Relaxed crystal structures

AgSnF6 (P21/c), relaxed in r2SCAN:
{"group": "P2_1/c", "cell": {"a": 8.347, "b": 4.934, "c": 5.881, "beta": 68.73}, "sites": [["Ag", "2a", 0, 0, 0], ["Sn", "2b", 0.5, 0, 0], ["F", "4e", 0.9021, 0.2267, 0.3165], ["F", "4e", 0.5908, 0.2402, 0.2099], ["F", "4e", 0.2984, 0.2137, 0.1054]]}

FeGaF6 (P21/c), relaxed in r2SCAN:
{"group": "P2_1/c", "cell": {"a": 7.293, "b": 5.02, "c": 5.286, "beta": 85.95}, "sites": [["Fe", "2a", 0, 0, 0], ["Ga", "2b", 0.5, 0, 0], ["F", "4e", 0.9434, 0.1869, 0.3125], ["F", "4e", 0.5571, 0.2984, 0.2007], ["F", "4e", 0.2538, 0.1139, 0.004]]}

CoFeF6 (P21/c), relaxed in r2SCAN:
{"group": "P2_1/c", "cell": {"a": 7.356, "b": 5.094, "c": 5.305, "beta": 85.52}, "sites": [["Fe", "2a", 0, 0, 0], ["Co", "2b", 0.5, 0, 0], ["F", "4e", 0.9451, 0.1934, 0.3081], ["F", "4e", 0.5517, 0.3043, 0.2084], ["F", "4e", 0.2504, 0.1083, -0.0022]]}

ScMoF6 (P-6), relaxed in r2SCAN:
{"group": "P-6", "cell": {"a": 5.207, "c": 10.121}, "sites": [["Mo", "2h", "1/3", "2/3", 0.1243], ["Sc", "2i", "2/3", "1/3", 0.3576], ["F", "6l", 0.6302, 0.6331, 0.2449], ["F", "3j", 0.6585, 0.9704, 0], ["F", "3k", 0.9428, 0.6122, 0.5]]}

WMoF6 (P31c), relaxed in r2SCAN:
{"group": "P31c", "cell": {"a": 5.192, "c": 9.595}, "sites": [["Mo", "2b", "1/3", "2/3", 0.126], ["W", "2b", "1/3", "2/3", 0.8716], ["F", "6c", 0.6471, 0.6433, 0.249], ["F", "6c", 0.6646, 0.9829, -0.0038]]}

NiFeF6 (P21/c), relaxed in r2SCAN:
{"group": "P2_1/c", "cell": {"a": 7.125, "b": 4.988, "c": 5.206, "beta": 84.11}, "sites": [["Fe", "2a", 0, 0, 0], ["Ni", "2b", 0.5, 0, 0], ["F", "4e", 0.9405, 0.1815, 0.3213], ["F", "4e", 0.569, 0.3219, 0.2037], ["F", "4e", 0.2572, 0.1231, -0.0021]]}

NiMoF6 (R-3), relaxed in r2SCAN:
{"group": "R-3", "cell": {"a": 5.006, "c": 13.917}, "sites": [["Ni", "3a", 0, 0, 0], ["Mo", "3b", 0, 0, 0.5], ["F", "18f", 0.0338, 0.3402, 0.0826]]}
